Relaxed structures: I-42d CuAlS2(101) on C2221 Y3TaO7(110)

3 cells of CuAlS2(101) on 2 of Y3TaO7(110), with [11-1] along [1-10]; the film is strained by +2.9% and +0.0% in the plane and −1.5% along its normal. The learned potential PET-MAD placed the film on the substrate, for up to three pairs of terminations. DFT then relaxed up to 6 Å on each side of the interface, with the rest of the substrate held and the rest of the film rigid, and the same atoms of each slab alone.

The interface (24 Al, 24 Cu, 84 O, 48 S, 12 Ta and 36 Y atoms), relaxed in r2SCAN+rVV10:
228
Lattice="6.424 0 0 0 14.8489 0 0 0 50.4" pbc="T T F"
O 3.732 2.911 6.888
O 3.732 10.335 6.888
O 6.212 7.154 8.048
O 6.212 14.578 8.048
O 6.274 3.998 8.062
O 6.274 11.423 8.062
O 3.835 5.577 8.157
O 3.835 13.001 8.157
O 2.575 0.383 8.327
O 2.575 7.808 8.327
Ta 4.356 3.655 8.36
Ta 4.356 11.079 8.36
Y 0.972 1.955 8.497
Y 1.386 5.593 8.5
Y 0.972 9.379 8.497
Y 1.386 13.018 8.5
Ta 4.405 7.366 8.685
Ta 4.405 14.791 8.685
O 5.034 1.823 9.031
O 5.034 9.248 9.031
O 2.386 3.604 9.109
O 2.386 11.028 9.109
O 4.414 7.16 10.529
O 4.414 14.585 10.529
O 1.075 1.746 10.626
O 4.543 3.871 10.563
O 1.075 9.171 10.626
O 4.543 11.295 10.563
O 1.115 5.653 10.682
O 1.115 13.078 10.682
Y 5.363 1.853 11.349
Y 2.407 3.727 11.35
Y 5.363 9.277 11.349
Y 2.407 11.151 11.35
Y 2.109 0 11.804
Y 5.491 5.468 11.758
Y 2.109 7.424 11.804
Y 5.491 12.892 11.758
O 3.306 1.867 12.374
O 3.402 5.568 12.429
O 3.306 9.291 12.374
O 3.402 12.993 12.429
O 6.317 0.188 12.633
O 6.317 7.613 12.633
O 6.19 3.405 12.729
O 6.19 10.829 12.729
O 1.991 7.236 14.127
O 1.991 14.661 14.127
O 5.908 5.568 14.213
O 5.908 12.993 14.213
O 1.942 4.02 14.278
O 1.942 11.444 14.278
Ta 0.054 0 14.628
Y 3.046 1.91 14.619
Ta 0.062 3.712 14.615
Y 3.494 5.622 14.624
Ta 0.054 7.425 14.628
Y 3.046 9.334 14.619
Ta 0.062 11.137 14.615
Y 3.494 13.046 14.624
O 4.599 0.308 14.965
O 0.632 1.856 15.03
O 4.599 7.732 14.965
O 0.632 9.281 15.03
O 4.549 3.524 15.116
O 4.549 10.948 15.116
O 0.35 7.117 16.514
O 0.35 14.541 16.514
O 0.224 3.9 16.61
O 0.224 11.325 16.61
O 3.138 1.856 16.814
O 3.138 9.281 16.814
O 3.221 5.568 16.873
O 3.221 12.993 16.873
Y 1.034 1.802 17.446
Y 1.034 9.227 17.446
Y 4.434 3.712 17.498
Y 4.434 11.137 17.498
Y 4.208 0 17.815
Y 4.208 7.425 17.815
Y 1.185 5.515 17.867
Y 1.185 12.939 17.867
O 5.422 1.856 18.44
O 5.422 9.281 18.44
O 5.505 5.568 18.499
O 5.505 12.993 18.499
O 1.995 0.188 18.703
O 1.995 7.613 18.703
O 1.869 3.405 18.799
O 1.869 10.829 18.799
O 1.543 5.571 20.238
O 4.08 11.376 20.222
O 4.116 14.656 20.169
O 4.08 3.956 20.275
O 4.057 7.146 20.3
O 1.641 12.982 20.328
Y 5.117 9.35 20.648
Ta 2.211 0.01 20.739
Y 5.086 1.865 20.719
Ta 2.202 3.7 20.685
Y 5.62 5.515 20.651
Ta 2.145 7.391 20.698
Ta 2.218 11.12 20.678
Y 5.598 13.009 20.662
O 2.691 1.865 21.023
O 2.729 9.23 21.037
O 0.25 3.407 21.109
O 0.23 7.711 21.091
O 0.287 10.91 21.127
O 0.285 0.227 21.208
O 2.288 4.234 22.576
O 2.701 14.556 22.566
O 2.252 7.155 22.705
O 2.473 11.17 22.717
O 5.207 9.412 22.823
O 5.17 12.789 22.785
O 5.06 2 22.948
O 5.455 5.469 22.874
Y 0.213 3.52 23.383
Y 0.188 11.211 23.415
Y 6.32 7.561 23.464
Y 0.082 14.78 23.569
Y 3.22 9.072 23.672
O 1.22 1.759 23.903
Y 3.515 5.595 23.896
Y 3.254 12.962 23.956
O 1.094 12.991 24.147
Y 3.299 1.731 24.186
O 4.424 7.479 24.412
O 1.036 9.206 24.687
O 4.718 14.545 24.891
O 3.319 3.746 25.186
S 0.518 5.243 25.744
S 4.698 10.539 25.725
S 2.313 0.122 26.24
Al 0.421 9.646 26.289
Al 2.534 4.399 26.595
Al 4.508 14.719 26.623
S 5.62 1.78 27.034
S 3.506 6.39 27.012
S 1.469 11.528 26.963
Al 5.683 6.125 27.473
Al 3.574 11.183 27.614
Al 1.223 1.226 27.801
S 0.275 8.124 27.978
S 4.666 13.094 28.199
S 2.377 3.087 28.367
Cu 2.456 7.665 28.661
Cu 0.409 12.536 28.749
Cu 4.615 2.759 28.841
S 5.682 4.748 29.307
S 3.562 9.632 29.28
S 1.345 14.547 29.447
Cu 5.735 9.08 29.892
Cu 1.363 4.275 30.049
Cu 3.552 14.088 29.958
S 4.618 1.206 30.545
S 2.485 6.212 30.504
S 0.351 11.062 30.528
Al 4.611 5.66 31.084
Al 2.498 10.581 31.072
Al 0.311 0.712 31.15
S 1.4 2.634 31.672
S 5.683 7.583 31.672
S 3.542 12.533 31.672
Al 3.548 2.202 32.254
Al 1.406 7.152 32.254
Al 5.689 12.101 32.254
S 4.605 4.147 32.799
S 2.464 9.096 32.799
S 0.323 14.046 32.799
Cu 0.358 3.709 33.43
Cu 4.641 8.659 33.43
Cu 2.5 13.608 33.43
S 3.559 0.741 33.988
S 1.418 5.69 33.988
S 5.701 10.64 33.988
Cu 5.723 0.232 34.591
Cu 3.582 5.181 34.591
Cu 1.44 10.131 34.591
S 0.371 2.2 35.177
S 4.654 7.15 35.177
S 2.512 12.1 35.177
Al 2.509 1.707 35.744
Al 0.367 6.657 35.744
Al 4.65 11.606 35.744
S 3.577 3.64 36.313
S 1.436 8.59 36.313
S 5.718 13.539 36.313
Al 5.724 3.208 36.894
Al 3.583 8.158 36.894
Al 1.442 13.108 36.894
S 2.5 0.203 37.439
S 0.358 5.153 37.439
S 4.641 10.103 37.439
Cu 2.535 4.716 38.071
Cu 0.394 9.665 38.071
Cu 4.676 14.615 38.071
S 5.736 1.747 38.629
S 3.595 6.697 38.629
S 1.454 11.646 38.629
Cu 1.465 1.222 39.256
Cu 5.748 6.172 39.256
Cu 3.606 11.121 39.256
S 2.535 3.194 39.794
S 0.394 8.144 39.794
S 4.676 13.094 39.794
Al 4.661 2.694 40.381
Al 2.52 7.644 40.381
Al 0.378 12.593 40.381
S 5.785 4.597 40.942
S 3.644 9.547 40.942
S 1.503 14.497 40.942
Al 1.498 4.111 41.626
Al 5.78 9.06 41.626
Al 3.639 14.01 41.626
S 4.811 1.121 42.034
S 2.669 6.071 42.034
S 0.528 11.021 42.034
Cu 0.695 1.232 42.303
Cu 4.978 6.181 42.303
Cu 2.837 11.131 42.303
Cu 3.125 2.06 42.933
Cu 0.984 7.009 42.933
Cu 5.267 11.959 42.933
S 1.317 2.982 43.527
S 5.6 7.932 43.527
S 3.458 12.882 43.527

The strained slab of I-42d CuAlS2(101) alone (24 Al, 24 Cu and 48 S atoms), relaxed in r2SCAN+rVV10:
96
Lattice="6.424 0 0 0 14.8489 0 0 0 30.72" pbc="T T F"
S 2.48 0.186 6.537
S 0.339 5.136 6.538
S 4.622 10.087 6.538
S 5.697 1.665 7.538
S 3.556 6.614 7.538
S 1.414 11.565 7.537
Al 2.152 4.925 7.683
Al 0.012 9.875 7.683
Al 4.293 14.825 7.683
Al 1.355 1.146 8.169
Al 5.638 6.096 8.17
Al 3.496 11.046 8.17
S 2.501 3.064 8.837
S 0.36 8.014 8.837
S 4.643 12.963 8.837
Cu 4.71 2.642 9.371
Cu 2.569 7.592 9.371
Cu 0.427 12.542 9.371
S 5.661 4.681 9.976
S 3.52 9.631 9.976
S 1.378 14.581 9.975
Cu 1.421 4.171 10.528
Cu 5.704 9.12 10.528
Cu 3.563 14.07 10.528
S 4.635 1.183 11.174
S 2.494 6.133 11.174
S 0.353 11.083 11.174
Al 0.349 0.692 11.736
Al 4.632 5.642 11.736
Al 2.491 10.591 11.736
S 1.404 2.631 12.306
S 5.687 7.581 12.306
S 3.546 12.531 12.306
Al 3.552 2.2 12.887
Al 1.41 7.15 12.887
Al 5.693 12.099 12.887
S 4.609 4.144 13.432
S 2.468 9.094 13.432
S 0.327 14.044 13.432
Cu 0.362 3.707 14.063
Cu 4.645 8.657 14.063
Cu 2.504 13.606 14.063
S 3.563 0.738 14.622
S 1.422 5.688 14.622
S 5.705 10.637 14.622
Cu 5.727 0.229 15.224
Cu 3.586 5.179 15.224
Cu 1.444 10.129 15.224
S 0.375 2.198 15.81
S 4.658 7.148 15.81
S 2.516 12.097 15.81
Al 2.513 1.705 16.378
Al 0.371 6.654 16.378
Al 4.654 11.604 16.378
S 3.581 3.638 16.946
S 1.44 8.587 16.946
S 5.722 13.537 16.946
Al 5.728 3.206 17.528
Al 3.587 8.156 17.528
Al 1.446 13.105 17.528
S 2.503 0.201 18.073
S 0.362 5.151 18.073
S 4.645 10.1 18.073
Cu 2.539 4.713 18.704
Cu 0.398 9.663 18.704
Cu 4.68 14.613 18.704
S 5.74 1.744 19.262
S 3.599 6.694 19.262
S 1.458 11.644 19.262
Cu 1.469 1.22 19.89
Cu 5.752 6.169 19.89
Cu 3.61 11.119 19.89
S 2.539 3.192 20.428
S 0.398 8.142 20.428
S 4.68 13.091 20.428
Al 4.665 2.692 21.014
Al 2.524 7.641 21.014
Al 0.382 12.591 21.014
S 5.79 4.595 21.576
S 3.648 9.545 21.576
S 1.507 14.494 21.576
Al 1.502 4.108 22.259
Al 5.784 9.058 22.259
Al 3.643 14.008 22.259
S 4.815 1.119 22.667
S 2.673 6.069 22.667
S 0.532 11.018 22.667
Cu 0.699 1.229 22.937
Cu 4.982 6.179 22.937
Cu 2.841 11.129 22.937
Cu 3.129 2.057 23.567
Cu 0.988 7.007 23.567
Cu 5.271 11.957 23.567
S 1.321 2.98 24.161
S 5.604 7.93 24.161
S 3.462 12.879 24.161

The interface (24 Al, 24 Cu, 84 O, 48 S, 12 Ta and 36 Y atoms), relaxed in r2SCAN+rVV10:
228
Lattice="6.424 0 0 0 14.8489 0 0 0 50.4" pbc="T T F"
O 2.3 3.737 7.151
O 2.3 11.161 7.151
O 5.466 1.874 7.299
O 5.466 9.299 7.299
O 5.433 5.501 7.507
O 5.433 12.925 7.507
Y 3.35 1.954 7.859
Y 3.35 9.379 7.859
Y 0.265 3.684 8.006
Y 0.265 11.109 8.006
Y 3.425 5.281 8.268
Y 6.245 7.416 8.347
Y 3.425 12.706 8.268
Y 6.245 14.841 8.347
O 1.305 1.722 8.919
O 1.406 5.785 8.888
O 1.305 9.146 8.919
O 1.406 13.21 8.888
O 4.07 0.171 9.126
O 4.07 7.595 9.126
O 4.047 3.376 9.282
O 4.047 10.8 9.282
O 6.279 3.981 10.665
O 3.817 5.548 10.736
O 6.242 7.205 10.661
O 6.279 11.405 10.665
O 3.817 12.973 10.736
O 6.242 14.629 10.661
Y 0.97 1.871 11.103
Y 1.382 5.624 11.087
Ta 4.317 7.417 11.131
Y 0.97 9.295 11.103
Y 1.382 13.049 11.087
Ta 4.317 14.841 11.131
Ta 4.402 3.713 11.155
Ta 4.402 11.138 11.155
O 4.941 1.852 11.541
O 4.941 9.276 11.541
O 2.455 0.242 11.577
O 2.455 3.516 11.624
O 2.455 7.667 11.577
O 2.455 10.94 11.624
O 4.671 7.117 13.015
O 4.671 14.541 13.015
O 4.545 3.9 13.111
O 4.545 11.325 13.111
O 1.036 1.856 13.315
O 1.036 9.281 13.315
O 1.118 5.568 13.374
O 1.118 12.993 13.374
Y 5.355 1.802 13.947
Y 5.355 9.227 13.947
Y 2.332 3.712 13.999
Y 2.332 11.137 13.999
Y 2.106 0 14.316
Y 2.106 7.425 14.316
Y 5.507 5.515 14.368
Y 5.507 12.939 14.368
O 3.32 1.856 14.941
O 3.32 9.281 14.941
O 3.402 5.568 15
O 3.402 12.993 15
O 6.317 0.188 15.204
O 6.317 7.613 15.204
O 6.19 3.405 15.3
O 6.19 10.829 15.3
O 1.991 7.236 16.698
O 1.991 14.661 16.698
O 1.942 4.02 16.849
O 5.908 5.568 16.784
O 1.942 11.444 16.849
O 5.908 12.993 16.784
Ta 0.054 0 17.199
Y 3.046 1.91 17.19
Ta 0.062 3.712 17.186
Y 3.494 5.622 17.195
Ta 0.054 7.425 17.199
Y 3.046 9.334 17.19
Ta 0.062 11.137 17.186
Y 3.494 13.046 17.195
O 4.599 0.308 17.536
O 4.599 7.732 17.536
O 0.632 1.856 17.601
O 0.632 9.281 17.601
O 4.549 3.524 17.687
O 4.549 10.948 17.687
O 0.35 7.117 19.085
O 0.35 14.541 19.085
O 0.224 3.9 19.181
O 0.224 11.325 19.181
O 3.135 1.935 19.397
O 3.102 9.234 19.361
O 3.263 13.006 19.387
O 3.222 5.535 19.463
Y 4.496 3.722 20.019
Y 1.014 9.171 20.022
Y 4.418 11.125 19.999
Y 1.09 1.762 20.127
Y 4.316 14.845 20.317
Y 4.148 7.41 20.44
Y 1.208 12.97 20.391
Y 1.169 5.511 20.498
O 5.354 9.305 21.007
O 5.437 1.948 21.056
O 5.499 12.925 21.09
O 2.234 0.081 21.164
O 5.499 5.533 21.187
O 2.004 7.529 21.2
O 2.101 10.952 21.163
O 1.77 3.376 21.557
O 4.299 14.778 22.615
O 1.488 13.014 22.723
O 3.996 7.181 22.848
O 1.511 5.502 22.977
Ta 2.099 11.119 23.014
O 0.6 0.616 23.128
O 4.068 4.018 23.081
O 0.157 7.77 23.233
O 3.973 11.524 23.212
Ta 2.359 14.783 23.184
Y 5.247 1.861 23.287
Ta 2.039 7.41 23.283
O 2.61 9.313 23.276
Y 5.039 9.371 23.255
Y 5.607 13.025 23.26
Ta 2.254 3.613 23.37
Y 5.561 5.728 23.363
O 0.244 10.9 23.475
O 2.869 1.809 23.702
O 0.268 3.423 24.291
O 3.046 13.797 24.718
O 2.095 7.482 25.133
S 6.037 14.509 25.666
S 2.548 4.271 25.813
S 4.539 9.137 25.883
Al 0.375 3.815 26.069
Al 3.92 13.959 26.248
Al 2.415 8.638 26.401
S 5.65 5.764 26.467
S 1.304 10.632 26.575
S 3.021 1.01 26.924
Al 5.611 10.393 27.349
Al 0.927 0.437 27.383
Al 3.59 5.441 27.42
S 6.393 2.448 27.832
S 4.352 12.282 27.787
S 2.4 7.234 28.13
Cu 0.138 6.832 28.415
Cu 2.187 11.761 28.402
Cu 4.259 1.94 28.596
S 3.342 3.962 29.115
S 5.591 8.88 29.068
S 1.11 13.751 29.054
Cu 1.134 3.38 29.632
Cu 5.359 13.243 29.634
Cu 3.453 8.443 29.776
S 0.094 5.378 30.234
S 2.266 10.344 30.245
S 4.369 0.392 30.274
Al 2.217 14.738 30.796
Al 4.407 4.881 30.864
Al 0.147 9.826 30.853
S 1.188 1.848 31.401
S 3.33 6.798 31.401
S 5.471 11.747 31.401
Al 5.465 1.417 31.982
Al 1.183 6.366 31.982
Al 3.324 11.316 31.982
S 4.407 3.361 32.527
S 0.125 8.311 32.527
S 2.266 13.26 32.527
Cu 2.23 2.924 33.158
Cu 4.372 7.873 33.158
Cu 0.089 12.823 33.158
S 1.171 4.905 33.717
S 3.312 9.854 33.717
S 5.453 14.804 33.717
Cu 5.431 4.396 34.319
Cu 1.148 9.345 34.319
Cu 3.29 14.295 34.319
S 2.218 1.415 34.905
S 4.359 6.364 34.905
S 0.077 11.314 34.905
Al 0.08 0.921 35.473
Al 2.222 5.871 35.473
Al 4.363 10.821 35.473
S 5.436 2.854 36.041
S 1.153 7.804 36.041
S 3.294 12.754 36.041
Al 3.288 2.423 36.623
Al 5.43 7.373 36.623
Al 1.147 12.322 36.623
S 2.231 4.367 37.168
S 4.372 9.317 37.168
S 0.089 14.267 37.168
Cu 0.054 3.93 37.799
Cu 2.195 8.88 37.799
Cu 4.336 13.829 37.799
S 3.277 0.961 38.358
S 5.418 5.911 38.358
S 1.135 10.861 38.358
Cu 1.124 0.436 38.984
Cu 3.265 5.386 38.984
Cu 5.407 10.336 38.984
S 0.054 2.409 39.523
S 2.195 7.359 39.523
S 4.337 12.308 39.523
Al 4.352 1.909 40.109
Al 0.069 6.858 40.109
Al 2.21 11.808 40.109
S 3.227 3.812 40.671
S 5.369 8.761 40.671
S 1.086 13.711 40.671
Al 1.091 3.325 41.354
Al 3.232 8.275 41.354
Al 5.374 13.224 41.354
S 4.202 0.336 41.762
S 6.343 5.285 41.762
S 2.061 10.235 41.762
Cu 1.894 0.446 42.032
Cu 4.035 5.396 42.032
Cu 6.176 10.345 42.032
Cu 5.888 1.274 42.662
Cu 1.605 6.224 42.662
Cu 3.746 11.173 42.662
S 1.272 2.197 43.256
S 3.413 7.146 43.256
S 5.554 12.096 43.256

The interface (24 Al, 24 Cu, 84 O, 48 S, 12 Ta and 36 Y atoms), relaxed in r2SCAN+rVV10:
228
Lattice="6.424 0 0 0 14.8489 0 0 0 50.4" pbc="T T F"
O 3.732 2.911 6.718
O 3.732 10.335 6.718
O 6.274 3.998 7.891
O 6.212 7.154 7.877
O 6.274 11.423 7.891
O 6.212 14.578 7.877
O 3.835 5.577 7.986
O 3.835 13.001 7.986
O 2.575 0.383 8.156
Ta 4.356 3.655 8.189
O 2.575 7.808 8.156
Ta 4.356 11.079 8.189
Y 0.972 1.955 8.327
Y 1.386 5.593 8.329
Y 0.972 9.379 8.327
Y 1.386 13.018 8.329
Ta 4.405 7.366 8.515
Ta 4.405 14.791 8.515
O 5.034 1.823 8.86
O 2.386 3.604 8.939
O 5.034 9.248 8.86
O 2.386 11.028 8.939
O 4.543 3.871 10.392
O 4.414 7.16 10.359
O 4.543 11.295 10.392
O 4.414 14.585 10.359
O 1.075 1.746 10.455
O 1.115 5.653 10.511
O 1.075 9.171 10.455
O 1.115 13.078 10.511
Y 5.363 1.853 11.178
Y 2.407 3.727 11.179
Y 5.363 9.277 11.178
Y 2.407 11.151 11.179
Y 2.109 0 11.634
Y 5.491 5.468 11.587
Y 2.109 7.424 11.634
Y 5.491 12.892 11.587
O 3.306 1.867 12.204
O 3.306 9.291 12.204
O 3.402 5.568 12.258
O 3.402 12.993 12.258
O 6.317 0.188 12.463
O 6.317 7.613 12.463
O 6.19 3.405 12.559
O 6.19 10.829 12.559
O 5.908 5.568 14.043
O 1.991 7.236 13.957
O 5.908 12.993 14.043
O 1.991 14.661 13.957
O 1.942 4.02 14.107
O 1.942 11.444 14.107
Y 3.046 1.91 14.449
Ta 0.062 3.712 14.445
Y 3.046 9.334 14.449
Ta 0.062 11.137 14.445
Ta 0.054 0 14.457
Y 3.494 5.622 14.454
Ta 0.054 7.425 14.457
Y 3.494 13.046 14.454
O 4.599 0.308 14.795
O 4.599 7.732 14.795
O 0.632 1.856 14.86
O 4.549 3.524 14.945
O 0.632 9.281 14.86
O 4.549 10.948 14.945
O 0.35 7.117 16.343
O 0.35 14.541 16.343
O 0.224 3.9 16.439
O 0.224 11.325 16.439
O 3.138 1.856 16.644
O 3.138 9.281 16.644
O 3.221 5.568 16.703
O 3.221 12.993 16.703
Y 1.034 1.802 17.275
Y 4.434 3.712 17.328
Y 1.034 9.227 17.275
Y 4.434 11.137 17.328
Y 4.208 0 17.645
Y 4.208 7.425 17.645
Y 1.185 5.515 17.697
Y 1.185 12.939 17.697
O 5.422 1.856 18.27
O 5.505 5.568 18.329
O 5.422 9.281 18.27
O 5.505 12.993 18.329
O 1.995 0.188 18.533
O 1.995 7.613 18.533
O 1.869 3.405 18.629
O 1.869 10.829 18.629
O 4.093 7.229 20.034
O 4.083 11.369 20.049
O 4.091 14.654 20.017
O 4.076 3.994 20.111
O 1.592 5.563 20.111
O 1.616 12.986 20.134
Ta 2.161 0.007 20.505
Y 5.133 1.923 20.523
Ta 2.209 3.71 20.513
Y 5.593 5.608 20.547
Ta 2.14 7.42 20.491
Y 5.154 9.324 20.528
Ta 2.227 11.129 20.508
Y 5.57 13.002 20.515
O 2.713 1.851 20.867
O 0.275 7.736 20.886
O 2.742 9.254 20.927
O 0.255 0.261 20.996
O 0.278 3.501 20.996
O 0.283 10.91 20.973
O 2.436 7.067 22.387
O 2.534 14.596 22.373
O 2.443 3.86 22.53
O 2.456 11.284 22.505
O 5.12 2.046 22.698
O 5.115 12.812 22.653
O 5.268 5.503 22.758
O 5.196 9.385 22.792
Y 0.239 11.184 23.246
Y 0.234 3.65 23.309
Y 3.123 8.995 23.327
Y 3.13 1.648 23.45
Y 6.291 0.005 23.451
Y 3.242 5.597 23.79
Y 6.208 7.454 23.801
Y 3.156 13.061 23.784
O 1.08 1.763 24.116
O 0.962 13.082 24.065
O 1.086 5.53 24.339
O 1.181 9.368 24.303
O 4.276 0.012 24.485
O 4.131 7.435 24.507
Cu 1.907 10.192 25.89
S 4.348 3.025 26.01
Cu 4.686 0.814 26.226
Cu 0.871 5.525 26.241
S 2.56 12.269 26.394
S 6.385 7.523 26.585
Cu 2.633 2.136 27.212
Cu 0.498 12.126 27.288
Cu 4.358 7.149 27.4
S 5.508 13.966 27.504
S 1.13 3.869 27.606
S 3.12 8.982 27.556
Al 5.337 3.486 27.993
Al 3.403 13.311 28.134
Al 1.052 8.408 28.24
S 2.277 0.435 28.613
S 4.261 5.376 28.721
S 6.408 10.415 28.682
Al 0.108 0.12 29.255
Al 2.124 4.979 29.317
Al 4.257 9.976 29.254
S 5.441 2.043 29.778
S 1.111 6.913 29.935
S 3.279 11.918 29.901
Cu 3.274 1.533 30.402
Cu 5.322 6.496 30.428
Cu 1.062 11.474 30.419
S 2.222 3.507 31.038
S 4.348 8.517 31.001
S 0.078 13.497 30.991
Cu 0.052 3.044 31.619
Cu 2.194 7.994 31.619
Cu 4.335 12.944 31.619
S 3.263 0.063 32.205
S 5.404 5.013 32.205
S 1.122 9.963 32.205
Al 3.267 4.52 32.772
Al 5.408 9.469 32.772
Al 1.125 14.419 32.772
S 0.057 1.503 33.341
S 2.198 6.452 33.341
S 4.34 11.402 33.341
Al 4.334 1.071 33.922
Al 0.051 6.021 33.922
Al 2.192 10.971 33.922
S 3.276 3.016 34.467
S 5.417 7.966 34.467
S 1.134 12.915 34.467
Cu 1.099 2.579 35.099
Cu 3.24 7.528 35.099
Cu 5.382 12.478 35.099
S 0.039 4.559 35.657
S 2.18 9.509 35.657
S 4.322 14.459 35.657
Cu 4.3 4.051 36.259
Cu 0.017 9 36.259
Cu 2.158 13.95 36.259
S 1.086 1.07 36.845
S 3.228 6.019 36.845
S 5.369 10.969 36.845
Al 5.373 0.576 37.413
Al 1.09 5.526 37.413
Al 3.231 10.476 37.413
S 4.304 2.509 37.981
S 0.021 7.459 37.981
S 2.163 12.409 37.981
Al 2.157 2.078 38.563
Al 4.298 7.027 38.563
Al 0.015 11.977 38.563
S 1.103 4.017 39.101
S 3.244 8.967 39.101
S 5.386 13.916 39.101
Cu 5.365 3.614 39.806
Cu 1.083 8.563 39.806
Cu 3.224 13.513 39.806
S 2.127 0.627 40.294
S 4.268 5.576 40.294
S 6.41 10.526 40.294
Cu 2.101 4.912 40.973
Cu 4.242 9.861 40.973
Cu 6.384 14.811 40.973
S 5.326 1.983 41.422
S 1.043 6.933 41.422
S 3.184 11.883 41.422
Al 3.152 1.586 42.11
Al 5.293 6.535 42.11
Al 1.01 11.485 42.11
Al 0.014 3.551 42.537
Al 2.156 8.501 42.537
Al 4.297 13.45 42.537
S 2.195 3.508 42.78
S 4.336 8.457 42.78
S 0.054 13.407 42.78
S 3.232 0.071 43.706
S 5.374 5.021 43.706
S 1.091 9.97 43.706

The strained slab of I-42d CuAlS2(101) alone (24 Al, 24 Cu and 48 S atoms), relaxed in r2SCAN+rVV10:
96
Lattice="6.424 0 0 0 14.8489 0 0 0 30.72" pbc="T T F"
S 4.434 2.788 6.575
S 0.15 7.738 6.575
S 2.291 12.688 6.575
Cu 5.001 0.815 7.11
Cu 0.716 5.765 7.111
Cu 2.857 10.715 7.111
Cu 2.705 2.119 7.804
Cu 4.846 7.068 7.805
Cu 0.563 12.018 7.805
S 1.16 3.881 8.038
S 3.301 8.831 8.039
S 5.442 13.78 8.039
Al 5.37 3.427 8.48
Al 1.087 8.376 8.48
Al 3.228 13.326 8.48
S 2.192 0.433 9.149
S 4.333 5.383 9.149
S 0.051 10.332 9.15
Al 0.033 0.061 9.74
Al 2.174 5.011 9.74
Al 4.315 9.96 9.74
S 5.437 2.014 10.287
S 1.154 6.964 10.287
S 3.295 11.914 10.287
Cu 3.253 1.551 10.867
Cu 5.395 6.5 10.867
Cu 1.112 11.45 10.867
S 2.222 3.541 11.466
S 4.363 8.49 11.466
S 0.081 13.44 11.466
Cu 0.058 3.034 12.063
Cu 2.199 7.983 12.063
Cu 4.34 12.933 12.063
S 3.269 0.053 12.649
S 5.41 5.002 12.649
S 1.127 9.952 12.649
Al 3.272 4.509 13.216
Al 5.414 9.459 13.216
Al 1.131 14.408 13.216
S 0.062 1.492 13.785
S 2.204 6.442 13.785
S 4.345 11.392 13.785
Al 4.339 1.061 14.366
Al 0.056 6.01 14.366
Al 2.198 10.96 14.366
S 3.281 3.005 14.912
S 5.423 7.955 14.912
S 1.14 12.905 14.912
Cu 1.104 2.568 15.543
Cu 3.246 7.518 15.543
Cu 5.387 12.467 15.543
S 0.045 4.549 16.101
S 2.186 9.498 16.101
S 4.327 14.448 16.101
Cu 4.305 4.04 16.703
Cu 0.022 8.989 16.703
Cu 2.164 13.939 16.703
S 1.092 1.059 17.289
S 3.233 6.009 17.289
S 5.375 10.958 17.289
Al 5.378 0.566 17.857
Al 1.095 5.515 17.857
Al 3.237 10.465 17.857
S 4.31 2.498 18.425
S 0.027 7.448 18.425
S 2.168 12.398 18.425
Al 2.162 2.067 19.007
Al 4.304 7.017 19.007
Al 0.021 11.966 19.007
S 1.108 4.006 19.545
S 3.25 8.956 19.545
S 5.391 13.906 19.545
Cu 5.371 3.603 20.25
Cu 1.088 8.552 20.25
Cu 3.229 13.502 20.25
S 2.133 0.616 20.739
S 4.274 5.566 20.739
S 6.415 10.515 20.739
Cu 2.106 4.901 21.417
Cu 4.248 9.851 21.417
Cu 6.389 14.8 21.417
S 5.331 1.972 21.866
S 1.049 6.922 21.866
S 3.19 11.872 21.866
Al 3.157 1.575 22.555
Al 5.298 6.525 22.555
Al 1.016 11.474 22.555
Al 0.02 3.54 22.981
Al 2.161 8.49 22.981
Al 4.303 13.44 22.981
S 2.2 3.497 23.224
S 4.342 8.447 23.224
S 0.059 13.396 23.224
S 3.238 0.06 24.15
S 5.379 5.01 24.15
S 1.097 9.96 24.15
